Relaxed structures from a DFT study of an adlayer of acac on Rh(211)

They can include metastable forms and reference structures, such as a clean host or a free molecule. Learned potentials proposed many of the starting structures, and made any amorphous part.

A slab (C20H28O8Rh72), relaxed in rev-vdW-DF2 with the first 36 atoms held:
128
Lattice="10.4379 0 0 -2.0876 10.227 0 0 0 30" pbc="T T F"
Rh 9.394 0.852 6
Rh 7.307 2.557 6
Rh 5.219 4.261 6
Rh 3.131 5.966 6
Rh 1.044 7.67 6
Rh -1.044 9.375 6
Rh 3.479 0 6.778
Rh 1.392 1.704 6.778
Rh -0.696 3.409 6.778
Rh 7.654 5.114 6.778
Rh 5.567 6.818 6.778
Rh 3.479 8.523 6.778
Rh 5.915 0.852 7.556
Rh 3.827 2.557 7.556
Rh 1.74 4.261 7.556
Rh -0.348 5.966 7.556
Rh 8.002 7.67 7.556
Rh 5.915 9.375 7.556
Rh 0 0 8.334
Rh 8.35 1.704 8.334
Rh 6.263 3.409 8.334
Rh 4.175 5.114 8.334
Rh 2.088 6.818 8.334
Rh 0 8.523 8.334
Rh 2.436 0.852 9.112
Rh 0.348 2.557 9.112
Rh 8.698 4.261 9.112
Rh 6.611 5.966 9.112
Rh 4.523 7.67 9.112
Rh 2.436 9.375 9.112
Rh 6.959 0 9.89
Rh 4.871 1.704 9.89
Rh 2.783 3.409 9.89
Rh 0.696 5.114 9.89
Rh -1.392 6.818 9.89
Rh 6.959 8.523 9.89
Rh 9.389 0.849 10.644
Rh 7.303 2.548 10.643
Rh 5.211 4.256 10.645
Rh 3.121 5.954 10.647
Rh 1.038 7.661 10.643
Rh -1.04 9.371 10.633
Rh 1.386 1.691 11.406
Rh 9.732 3.397 11.427
Rh 7.635 5.095 11.427
Rh 5.539 6.814 11.444
Rh 3.466 8.513 11.405
Rh 1.387 10.208 11.463
Rh 5.908 0.869 12.186
Rh 3.835 2.546 12.237
Rh 1.73 4.248 12.209
Rh -0.363 5.956 12.219
Rh 7.998 7.648 12.181
Rh 5.944 9.367 12.209
Rh 0.003 0 12.975
Rh 8.363 1.706 12.991
Rh 6.259 3.404 12.964
Rh 4.157 5.119 12.985
Rh 2.081 6.803 12.993
Rh 0.009 8.51 12.98
Rh 2.427 0.828 13.729
Rh 8.662 4.245 13.736
Rh 4.513 7.676 13.721
Rh 2.434 9.373 13.721
Rh 0.364 2.512 13.784
Rh 6.561 5.928 13.819
Rh 7.02 0.032 14.436
Rh -1.364 6.845 14.422
Rh 6.994 8.53 14.445
Rh 2.735 3.438 14.506
Rh 0.661 5.103 14.451
Rh 4.968 1.72 14.57
O 1.522 0.555 15.53
O 3.209 8.59 15.539
C 0.851 1.685 15.78
O 4.68 3.614 15.795
O 8.233 3.905 15.766
C 6.341 5.404 15.897
H 0.431 8.518 15.901
H 9.379 0.705 15.96
C 4.999 4.835 15.997
O 8.35 7.706 16.173
C 3.891 9.589 16.167
C 1.781 2.783 16.285
H 2.94 5.416 16.277
H 4.078 6.771 16.32
C 5.174 0.582 16.424
C 7.467 4.604 16.449
H 6.34 6.369 16.427
H 4.099 0.338 16.506
C 9.972 1.473 16.485
O 0.486 4.782 16.512
H 9.376 2.387 16.558
C 3.944 5.722 16.595
H 5.549 8.334 16.758
H 2.577 2.292 16.864
C 0.155 8.187 16.916
H 0.452 7.127 17
C 1.143 3.851 17.053
C -1.319 8.288 17.099
C 4.895 9.106 17.191
H 10.186 1.093 17.5
C 5.676 1.497 17.48
O 6.859 1.835 17.554
H 5.513 9.933 17.553
H 4.022 5.643 17.697
H 0.683 8.785 17.668
C 7.726 4.729 17.92
H 4.351 8.662 18.048
H 8.175 5.726 18.089
H 4.239 2.924 18.152
H 7.41 8.759 18.23
C 8.498 8.852 18.19
H 8.41 3.947 18.264
C 4.68 1.982 18.516
C 1.256 3.848 18.549
H 6.788 4.686 18.493
H 3.864 1.269 18.702
H 2.298 4.072 18.834
H 1.036 2.848 18.954
H 0.597 4.606 18.99
C -1.336 9.662 19.233
O -0.151 10.031 19.281
H 5.218 2.198 19.448
H 9.441 0.552 19.863
C 8.129 10.132 20.308
H 7.605 9.278 20.763
H 0.32 0.463 21.081

A slab (C25H35O10Rh72), relaxed in rev-vdW-DF2 with the first 36 atoms held:
142
Lattice="10.4379 0 0 -2.0876 10.227 0 0 0 30" pbc="T T F"
Rh 9.394 0.852 6
Rh 7.307 2.557 6
Rh 5.219 4.261 6
Rh 3.131 5.966 6
Rh 1.044 7.67 6
Rh -1.044 9.375 6
Rh 3.479 0 6.778
Rh 1.392 1.704 6.778
Rh -0.696 3.409 6.778
Rh 7.654 5.114 6.778
Rh 5.567 6.818 6.778
Rh 3.479 8.523 6.778
Rh 5.915 0.852 7.556
Rh 3.827 2.557 7.556
Rh 1.74 4.261 7.556
Rh -0.348 5.966 7.556
Rh 8.002 7.67 7.556
Rh 5.915 9.375 7.556
Rh 0 0 8.334
Rh 8.35 1.704 8.334
Rh 6.263 3.409 8.334
Rh 4.175 5.114 8.334
Rh 2.088 6.818 8.334
Rh 0 8.523 8.334
Rh 2.436 0.852 9.112
Rh 0.348 2.557 9.112
Rh 8.698 4.261 9.112
Rh 6.611 5.966 9.112
Rh 4.523 7.67 9.112
Rh 2.436 9.375 9.112
Rh 6.959 0 9.89
Rh 4.871 1.704 9.89
Rh 2.783 3.409 9.89
Rh 0.696 5.114 9.89
Rh -1.392 6.818 9.89
Rh 6.959 8.523 9.89
Rh 9.39 0.845 10.639
Rh 5.218 4.248 10.639
Rh 3.119 5.959 10.637
Rh 1.03 7.668 10.645
Rh 7.297 2.546 10.651
Rh -1.044 9.365 10.652
Rh 1.382 1.691 11.403
Rh 9.727 3.388 11.43
Rh 7.643 5.096 11.423
Rh 5.565 6.806 11.394
Rh 3.455 8.514 11.412
Rh 1.39 10.211 11.457
Rh 3.849 2.538 12.232
Rh 1.732 4.25 12.194
Rh -0.372 5.968 12.223
Rh 5.925 9.379 12.173
Rh 5.921 0.847 12.253
Rh 7.989 7.656 12.251
Rh 4.18 5.132 12.946
Rh -0.001 0.003 12.988
Rh 8.355 1.697 12.988
Rh 6.255 3.388 12.981
Rh 2.086 6.817 12.977
Rh 0 8.515 13.009
Rh 4.522 7.646 13.649
Rh 2.413 0.851 13.703
Rh 8.684 4.233 13.73
Rh 0.386 2.554 13.788
Rh 6.583 5.928 13.799
Rh 2.451 9.371 13.778
Rh 0.694 5.134 14.433
Rh 7.001 0.002 14.454
Rh 2.8 3.507 14.464
Rh -1.383 6.837 14.475
Rh 6.938 8.509 14.454
Rh 4.902 1.609 14.68
O 1.544 0.723 15.535
O 4.633 3.766 15.705
O 8.205 3.755 15.708
O 2.421 8.675 15.745
C 0.943 1.904 15.797
C 5.035 4.972 15.867
C 6.425 5.375 15.856
H 3.064 5.915 15.884
H 9.38 1.149 16.046
H 4.443 7.03 16.125
O 5.879 9.335 16.129
H 3.284 0.643 16.175
C 1.926 2.941 16.287
C 4.061 6.017 16.33
C 7.414 4.411 16.409
H 6.535 6.331 16.385
H 0.065 8.699 16.423
O 0.719 4.98 16.48
O 8.925 6.482 16.48
C 4.308 0.637 16.627
C -0.309 1.722 16.608
H -1.645 9.036 16.628
C 2.523 9.457 16.747
H 2.755 2.47 16.81
H 9.692 2.682 16.894
C 1.469 4.111 17.009
H 7.121 1.235 17.062
C -0.762 8.629 17.148
H 3.979 5.908 17.428
C 5.937 9.56 17.445
H -0.038 1.148 17.514
C -1.006 7.199 17.453
C 7.532 0.666 17.908
C 4.227 1.422 17.928
C 7.369 4.177 17.878
H 6.715 7.632 17.856
H 3.613 8.016 17.899
C 2.84 8.777 18.047
H -0.533 9.205 18.047
H 6.523 3.497 18.075
O 4.94 2.386 18.173
H 8.292 3.711 18.241
C 6.382 8.578 18.291
H 2.154 1.115 18.435
H 8.347 1.227 18.384
C 1.888 4.319 18.434
H 7.176 5.117 18.413
H 1.921 8.278 18.404
H 2.937 4.017 18.577
H 6.785 0.561 18.702
H 1.727 5.361 18.736
H -0.997 5.527 18.734
C -0.769 6.59 18.676
H 3.163 9.465 18.834
C 3.143 1.036 18.914
H 1.282 3.665 19.087
H 1.124 10.223 19.256
C 6.348 8.682 19.746
H 3.19 1.707 19.78
C -0.239 7.197 19.873
O 0.204 8.358 19.964
H 7.437 6.835 20.102
H 5.688 6.737 20.395
O 6.102 9.728 20.357
C 6.574 7.386 20.505
H -0.713 5.356 20.992
C -0.191 6.315 21.113
H 0.861 6.12 21.373
H 6.723 7.6 21.569
H -0.628 6.867 21.957

A slab (C25H35O10Rh72), relaxed in rev-vdW-DF2 with the first 36 atoms held:
142
Lattice="10.4379 0 0 -2.0876 10.227 0 0 0 30" pbc="T T F"
Rh 9.394 0.852 6
Rh 7.307 2.557 6
Rh 5.219 4.261 6
Rh 3.131 5.966 6
Rh 1.044 7.67 6
Rh -1.044 9.375 6
Rh 3.479 0 6.778
Rh 1.392 1.704 6.778
Rh -0.696 3.409 6.778
Rh 7.654 5.114 6.778
Rh 5.567 6.818 6.778
Rh 3.479 8.523 6.778
Rh 5.915 0.852 7.556
Rh 3.827 2.557 7.556
Rh 1.74 4.261 7.556
Rh -0.348 5.966 7.556
Rh 8.002 7.67 7.556
Rh 5.915 9.375 7.556
Rh 0 0 8.334
Rh 8.35 1.704 8.334
Rh 6.263 3.409 8.334
Rh 4.175 5.114 8.334
Rh 2.088 6.818 8.334
Rh 0 8.523 8.334
Rh 2.436 0.852 9.112
Rh 0.348 2.557 9.112
Rh 8.698 4.261 9.112
Rh 6.611 5.966 9.112
Rh 4.523 7.67 9.112
Rh 2.436 9.375 9.112
Rh 6.959 0 9.89
Rh 4.871 1.704 9.89
Rh 2.783 3.409 9.89
Rh 0.696 5.114 9.89
Rh -1.392 6.818 9.89
Rh 6.959 8.523 9.89
Rh 9.391 0.847 10.637
Rh 7.304 2.546 10.634
Rh 5.213 4.244 10.633
Rh 3.118 5.957 10.645
Rh 1.028 7.662 10.645
Rh -1.045 9.365 10.646
Rh 1.381 1.694 11.41
Rh 7.642 5.091 11.427
Rh 5.559 6.797 11.401
Rh 3.452 8.514 11.415
Rh 1.393 10.207 11.432
Rh 9.726 3.386 11.451
Rh 5.91 0.844 12.227
Rh 3.83 2.57 12.209
Rh 1.721 4.258 12.225
Rh -0.367 5.966 12.23
Rh 7.987 7.661 12.239
Rh 5.928 9.375 12.158
Rh 8.342 1.69 12.979
Rh 6.267 3.4 12.957
Rh 4.163 5.126 12.954
Rh 2.084 6.829 12.987
Rh 0 8.529 13.014
Rh -2.072 10.226 12.993
Rh 4.51 7.66 13.646
Rh 2.442 0.848 13.681
Rh 0.372 2.532 13.761
Rh 8.679 4.232 13.754
Rh 6.589 5.92 13.801
Rh 2.418 9.41 13.807
Rh 6.929 8.522 14.436
Rh 4.885 10.218 14.422
Rh 4.953 1.768 14.497
Rh 0.707 5.145 14.453
Rh -1.387 6.842 14.453
Rh 2.718 3.398 14.584
O 0.061 1.854 15.745
O 4.632 3.779 15.678
O 8.302 3.805 15.794
C 5.056 4.986 15.823
H 3.114 5.972 15.759
O 2.285 8.742 15.751
C 6.452 5.359 15.856
H -0.103 8.831 15.908
H 4.499 7.061 16.102
O 5.714 9.219 16.092
H 3.93 1.034 16.255
C 4.09 6.049 16.254
C 7.427 4.401 16.445
H 6.572 6.319 16.38
H -1.711 9.38 16.395
C 1.964 3.105 16.532
O 0.846 5.231 16.529
O 8.916 6.696 16.477
H 8.475 1.536 16.731
C 0.818 2.16 16.689
C -0.773 8.938 16.781
C 2.371 9.317 16.912
H 6.757 1.201 16.962
C 4.335 0.462 17.116
H 2.816 2.732 17.139
C 1.535 4.393 17.156
H 3.954 5.922 17.344
C -1.069 7.585 17.326
C 5.945 9.772 17.291
C 7.759 1.001 17.375
H -0.327 9.587 17.539
H 2.116 7.368 17.663
C 7.3 4.177 17.917
H -0.069 0.709 18.023
C 2.533 8.314 18.024
C 0.528 1.624 18.057
H 6.378 3.595 18.112
H 6.48 7.902 18.097
C 4.547 1.232 18.316
O 4.327 2.469 18.313
H 8.166 3.641 18.32
H 3.6 8.169 18.258
C 6.346 8.964 18.323
H 7.838 1.353 18.408
H 7.182 5.146 18.426
H 1.446 1.443 18.631
H -0.068 2.374 18.608
C 1.896 4.665 18.585
C -0.909 7.21 18.651
H 2.957 4.426 18.756
H 1.647 5.693 18.867
H -1.118 6.161 18.878
H 2.006 8.622 18.931
H 1.338 3.973 19.238
H 3.754 10.111 19.465
C 5.05 0.629 19.609
C -0.459 8.037 19.746
O -0.197 9.254 19.683
C 6.538 9.372 19.715
H 4.207 0.146 20.132
O 8.658 0.314 20.113
H 5.43 1.443 20.238
H 7.18 7.369 20.3
C 6.639 8.232 20.714
H 5.619 7.896 20.969
C -0.239 7.322 21.073
H -0.819 6.394 21.168
H 0.83 7.063 21.16
H 7.125 8.585 21.631
H -0.479 8.003 21.899

A slab (C25H35O10Rh72), relaxed in rev-vdW-DF2 with the first 36 atoms held:
142
Lattice="10.4379 0 0 -2.0876 10.227 0 0 0 30" pbc="T T F"
Rh 9.394 0.852 6
Rh 7.307 2.557 6
Rh 5.219 4.261 6
Rh 3.131 5.966 6
Rh 1.044 7.67 6
Rh -1.044 9.375 6
Rh 3.479 0 6.778
Rh 1.392 1.704 6.778
Rh -0.696 3.409 6.778
Rh 7.654 5.114 6.778
Rh 5.567 6.818 6.778
Rh 3.479 8.523 6.778
Rh 5.915 0.852 7.556
Rh 3.827 2.557 7.556
Rh 1.74 4.261 7.556
Rh -0.348 5.966 7.556
Rh 8.002 7.67 7.556
Rh 5.915 9.375 7.556
Rh 0 0 8.334
Rh 8.35 1.704 8.334
Rh 6.263 3.409 8.334
Rh 4.175 5.114 8.334
Rh 2.088 6.818 8.334
Rh 0 8.523 8.334
Rh 2.436 0.852 9.112
Rh 0.348 2.557 9.112
Rh 8.698 4.261 9.112
Rh 6.611 5.966 9.112
Rh 4.523 7.67 9.112
Rh 2.436 9.375 9.112
Rh 6.959 0 9.89
Rh 4.871 1.704 9.89
Rh 2.783 3.409 9.89
Rh 0.696 5.114 9.89
Rh -1.392 6.818 9.89
Rh 6.959 8.523 9.89
Rh 9.39 0.845 10.639
Rh 5.218 4.248 10.639
Rh 3.12 5.959 10.637
Rh 1.03 7.668 10.645
Rh 7.297 2.546 10.651
Rh -1.044 9.365 10.652
Rh 1.382 1.691 11.403
Rh 9.727 3.388 11.43
Rh 7.643 5.096 11.423
Rh 5.565 6.806 11.394
Rh 3.455 8.514 11.412
Rh 1.39 10.211 11.457
Rh 3.849 2.538 12.232
Rh 1.732 4.25 12.194
Rh -0.371 5.968 12.223
Rh 5.926 9.379 12.173
Rh 5.921 0.847 12.253
Rh 7.99 7.656 12.251
Rh 4.18 5.132 12.946
Rh -0.001 0.003 12.988
Rh 8.356 1.697 12.988
Rh 6.255 3.388 12.981
Rh 2.086 6.817 12.977
Rh 0.001 8.515 13.009
Rh 4.522 7.646 13.649
Rh 2.414 0.85 13.703
Rh 8.684 4.233 13.73
Rh 0.387 2.554 13.788
Rh 6.584 5.928 13.8
Rh 2.452 9.371 13.778
Rh 0.694 5.134 14.434
Rh 7.002 0.002 14.454
Rh 2.8 3.507 14.464
Rh -1.383 6.837 14.475
Rh 6.938 8.51 14.455
Rh 4.903 1.61 14.679
O 1.545 0.722 15.535
O 4.634 3.767 15.705
O 8.204 3.755 15.709
O 2.426 8.676 15.745
C 0.945 1.904 15.796
C 5.035 4.974 15.867
C 6.425 5.378 15.858
H 3.064 5.916 15.883
H 9.382 1.15 16.043
H 4.443 7.032 16.123
O 5.874 9.33 16.13
H 3.286 0.641 16.175
C 1.928 2.94 16.287
C 4.061 6.019 16.329
C 7.415 4.413 16.41
H 6.534 6.333 16.387
H 0.076 8.69 16.416
O 0.721 4.978 16.48
O 8.927 6.482 16.48
C 4.31 0.638 16.626
C -0.308 1.722 16.606
H -1.63 9.037 16.631
C 2.529 9.459 16.747
H 2.757 2.468 16.809
H 9.693 2.682 16.892
C 1.471 4.11 17.009
H 7.121 1.237 17.055
C -0.748 8.624 17.145
H 3.979 5.912 17.427
C 5.946 9.567 17.444
H -0.038 1.148 17.513
C -0.998 7.196 17.452
C 7.537 0.673 17.902
C 4.229 1.422 17.928
C 7.369 4.181 17.879
H 6.732 7.644 17.863
H 3.636 8.03 17.897
C 2.853 8.78 18.046
H -0.51 9.199 18.043
H 6.523 3.501 18.078
O 4.943 2.386 18.174
H 8.292 3.714 18.242
C 6.403 8.593 18.294
H 2.156 1.114 18.435
H 8.349 1.239 18.374
C 1.893 4.318 18.433
H 7.177 5.121 18.414
H 1.94 8.269 18.4
H 2.941 4.015 18.575
H 6.791 0.568 18.697
H 1.733 5.36 18.735
H -0.993 5.524 18.733
C -0.761 6.586 18.674
H 3.166 9.472 18.834
C 3.145 1.035 18.913
H 1.286 3.666 19.087
H 1.127 10.222 19.255
C 6.39 8.713 19.748
H 3.192 1.706 19.78
C -0.224 7.19 19.87
O 0.224 8.348 19.961
H 7.453 6.849 20.096
O 6.158 9.767 20.35
H 5.713 6.795 20.452
C 6.617 7.425 20.519
H -0.699 5.348 20.988
C -0.178 6.307 21.109
H 0.874 6.112 21.371
H 6.808 7.653 21.574
H -0.616 6.857 21.953

A slab (C25H35O10Rh72), relaxed in rev-vdW-DF2 with the first 36 atoms held:
142
Lattice="10.4379 0 0 -2.0876 10.227 0 0 0 30" pbc="T T F"
Rh 9.394 0.852 6
Rh 7.307 2.557 6
Rh 5.219 4.261 6
Rh 3.131 5.966 6
Rh 1.044 7.67 6
Rh -1.044 9.375 6
Rh 3.479 0 6.778
Rh 1.392 1.704 6.778
Rh -0.696 3.409 6.778
Rh 7.654 5.114 6.778
Rh 5.567 6.818 6.778
Rh 3.479 8.523 6.778
Rh 5.915 0.852 7.556
Rh 3.827 2.557 7.556
Rh 1.74 4.261 7.556
Rh -0.348 5.966 7.556
Rh 8.002 7.67 7.556
Rh 5.915 9.375 7.556
Rh 0 0 8.334
Rh 8.35 1.704 8.334
Rh 6.263 3.409 8.334
Rh 4.175 5.114 8.334
Rh 2.088 6.818 8.334
Rh 0 8.523 8.334
Rh 2.436 0.852 9.112
Rh 0.348 2.557 9.112
Rh 8.698 4.261 9.112
Rh 6.611 5.966 9.112
Rh 4.523 7.67 9.112
Rh 2.436 9.375 9.112
Rh 6.959 0 9.89
Rh 4.871 1.704 9.89
Rh 2.783 3.409 9.89
Rh 0.696 5.114 9.89
Rh -1.392 6.818 9.89
Rh 6.959 8.523 9.89
Rh 9.389 0.845 10.639
Rh 7.297 2.547 10.65
Rh 5.218 4.247 10.64
Rh 3.12 5.959 10.638
Rh 1.031 7.668 10.645
Rh -1.044 9.365 10.651
Rh 1.382 1.692 11.404
Rh 9.727 3.387 11.429
Rh 7.644 5.095 11.422
Rh 5.564 6.807 11.395
Rh 3.455 8.514 11.412
Rh 1.39 10.213 11.459
Rh 3.849 2.539 12.233
Rh 1.732 4.251 12.195
Rh -0.37 5.969 12.221
Rh 5.924 9.379 12.175
Rh 5.921 0.848 12.254
Rh 7.988 7.655 12.251
Rh 0 0.004 12.986
Rh 8.357 1.698 12.986
Rh 6.256 3.387 12.982
Rh 4.182 5.132 12.951
Rh 2.088 6.819 12.977
Rh 0.001 8.517 13.008
Rh 2.41 0.854 13.707
Rh 8.688 4.232 13.73
Rh 4.524 7.648 13.655
Rh 0.384 2.559 13.793
Rh 6.585 5.924 13.791
Rh 2.454 9.373 13.774
Rh 0.696 5.14 14.432
Rh 7 0.014 14.458
Rh 2.8 3.512 14.463
Rh -1.383 6.835 14.47
Rh 6.939 8.509 14.455
Rh 4.902 1.611 14.685
O 1.524 0.746 15.538
O 4.622 3.737 15.744
O 8.232 3.753 15.71
O 2.424 8.661 15.732
C 0.935 1.931 15.808
C 6.421 5.337 15.834
C 5.031 4.945 15.88
H 3.062 5.892 15.94
H 9.349 1.228 16.087
H 4.449 7.009 16.093
O 6.014 9.464 16.119
H 3.271 0.625 16.173
C 1.93 2.961 16.289
C 4.074 6.003 16.347
H 6.539 6.296 16.349
H 0.071 8.667 16.323
C 7.416 4.388 16.403
O 0.73 5.002 16.48
O 8.94 6.48 16.462
C 4.29 0.616 16.63
C -0.307 1.759 16.641
H -1.62 9.059 16.57
C 2.514 9.439 16.738
H 2.763 2.487 16.807
H 9.735 2.723 16.972
C 1.475 4.132 17.013
C -0.735 8.638 17.074
H 7.103 1.131 17.309
C -1.006 7.225 17.427
H -0.026 1.147 17.52
H 4.04 5.938 17.452
H 6.779 7.527 17.509
C 6.025 9.477 17.455
C 4.229 1.371 17.947
C 7.355 4.172 17.871
H 3.742 8.141 17.925
C 2.83 8.742 18.033
H -0.469 9.231 17.953
C 7.594 0.514 18.072
H 6.503 3.501 18.068
C 6.472 8.37 18.126
H 8.27 3.695 18.242
O 5.055 2.21 18.279
H 1.994 8.059 18.262
H 2.11 1.141 18.351
C 1.884 4.34 18.441
H 7.159 5.115 18.408
H 8.415 1.098 18.512
H 2.943 4.079 18.584
C -0.815 6.66 18.672
H 1.683 5.372 18.753
H -1.06 5.603 18.764
H 6.879 0.32 18.878
C 3.072 1.062 18.876
H 2.953 9.425 18.878
H 1.303 3.655 19.084
H 3.104 0.029 19.253
C 6.521 8.076 19.548
H 3.099 1.753 19.728
O 6.642 6.894 19.909
C -0.45 7.333 19.9
O -0.083 8.519 20.001
H 7.065 10.038 20.328
C 6.453 9.166 20.599
H 5.416 9.512 20.734
H -0.069 5.506 21.021
C -0.567 6.48 21.151
H 8.805 6.276 21.343
H 6.802 8.75 21.55
H -0.133 7.009 22.008

A slab (C30H42O12Rh72), relaxed in rev-vdW-DF2 with the first 36 atoms held:
156
Lattice="10.4379 0 0 -2.0876 10.227 0 0 0 30" pbc="T T F"
Rh 9.394 0.852 6
Rh 7.307 2.557 6
Rh 5.219 4.261 6
Rh 3.131 5.966 6
Rh 1.044 7.67 6
Rh -1.044 9.375 6
Rh 3.479 0 6.778
Rh 1.392 1.704 6.778
Rh -0.696 3.409 6.778
Rh 7.654 5.114 6.778
Rh 5.567 6.818 6.778
Rh 3.479 8.523 6.778
Rh 5.915 0.852 7.556
Rh 3.827 2.557 7.556
Rh 1.74 4.261 7.556
Rh -0.348 5.966 7.556
Rh 8.002 7.67 7.556
Rh 5.915 9.375 7.556
Rh 0 0 8.334
Rh 8.35 1.704 8.334
Rh 6.263 3.409 8.334
Rh 4.175 5.114 8.334
Rh 2.088 6.818 8.334
Rh 0 8.523 8.334
Rh 2.436 0.852 9.112
Rh 0.348 2.557 9.112
Rh 8.698 4.261 9.112
Rh 6.611 5.966 9.112
Rh 4.523 7.67 9.112
Rh 2.436 9.375 9.112
Rh 6.959 0 9.89
Rh 4.871 1.704 9.89
Rh 2.783 3.409 9.89
Rh 0.696 5.114 9.89
Rh -1.392 6.818 9.89
Rh 6.959 8.523 9.89
Rh 9.39 0.851 10.633
Rh 7.301 2.553 10.639
Rh 5.213 4.25 10.641
Rh 1.048 7.659 10.649
Rh -1.047 9.371 10.633
Rh 3.113 5.963 10.655
Rh 7.642 5.102 11.441
Rh 5.55 6.791 11.423
Rh 3.448 8.504 11.434
Rh 1.369 10.218 11.441
Rh 1.361 1.692 11.468
Rh 9.728 3.394 11.46
Rh 5.942 0.839 12.183
Rh 3.824 2.548 12.213
Rh 1.772 4.251 12.195
Rh -0.337 5.955 12.17
Rh 8.015 7.655 12.198
Rh 5.941 9.38 12.195
Rh 8.357 1.699 12.971
Rh 6.229 3.393 12.988
Rh 4.169 5.097 12.975
Rh 0.015 8.524 12.961
Rh 8.35 10.217 12.977
Rh 2.134 6.834 13.245
Rh 6.605 5.945 13.744
Rh 4.588 7.724 13.673
Rh 2.427 9.387 13.717
Rh 2.384 0.831 13.8
Rh 0.311 2.52 13.809
Rh 8.586 4.192 13.811
Rh 4.909 1.663 14.421
Rh 0.6 5.022 14.402
Rh -1.296 6.852 14.415
Rh 6.993 8.553 14.438
Rh 7.064 0.086 14.457
Rh 2.796 3.4 14.477
H 2.938 5.681 15.306
H -1.444 9.333 15.266
H 9.078 1.153 15.448
H 4.712 4.242 15.415
C 2.375 6.664 15.359
O 7.768 3.586 15.664
O 4.421 7.771 15.696
O 6.349 5.989 15.768
O 2.528 10.223 15.759
O 2.226 0.905 15.874
O 0.227 2.898 15.928
O 0.088 7.278 15.867
C 1.051 6.362 15.971
C 3.356 7.359 16.21
H -0.847 5.131 16.3
C -1.343 9.437 16.358
O 7.238 0.004 16.545
C 9.132 1.302 16.537
C 4.734 4.528 16.482
H 8.169 6.164 16.49
O 7.173 8.23 16.526
O 2.821 3.295 16.623
C 1.586 0.223 16.75
C 5.685 5.501 16.745
H 5.258 2.002 16.904
C -0.44 2.327 16.881
C 7.915 4.102 16.854
C 8.726 5.327 16.932
C 4.464 0.065 17.067
C 8.199 8.708 17.129
C 8.163 0.578 17.23
H 0.721 4.595 17.175
H 1.194 8.57 17.183
C 3.735 3.94 17.253
C 1.121 5.596 17.279
H 6.748 2.599 17.623
H 2.151 5.451 17.568
C 4.96 1.3 17.694
C 3.386 7.313 17.703
C 1.73 9.315 17.769
C 7.32 3.459 17.932
H 9.057 5.631 17.924
H 3.887 6.382 17.953
H 5.803 7.179 18.042
C 5.996 6.105 18.089
H 0.605 6.154 18.073
H 4.001 8.143 18.064
C 1.616 0.672 18.183
H 2.43 7.281 18.203
H 2.272 1.535 18.294
H 4.182 1.754 18.304
C -0.224 2.894 18.268
H 7.058 5.998 18.287
H 5.798 1.118 18.365
H -0.653 3.888 18.354
H 0.606 0.938 18.483
H 0.846 2.997 18.463
C 8.398 8.373 18.583
C 8.098 0.349 18.716
H -1.066 7.875 18.715
C 3.639 3.973 18.765
H 5.45 5.639 18.913
H 5.602 9.573 18.899
H -0.175 10.102 18.857
H 9.745 2.284 19.046
H 7.593 7.739 18.955
H 2.829 3.311 19.095
H 9.082 0.416 19.19
H 7.452 1.086 19.221
H 4.581 3.651 19.233
H 3.397 4.974 19.151
C 1.659 9.116 19.199
H 8.433 9.261 19.219
C 7.292 3.64 19.357
H 8.716 5.359 19.637
O 1.028 8.123 19.629
O 6.574 2.863 20.038
H 3.413 10.099 20.042
H 4.022 0.81 20.201
C 8.082 4.649 20.178
C 2.331 10.011 20.217
H 7.373 5.216 20.799
H 8.718 4.08 20.873
H 2.16 9.578 21.21
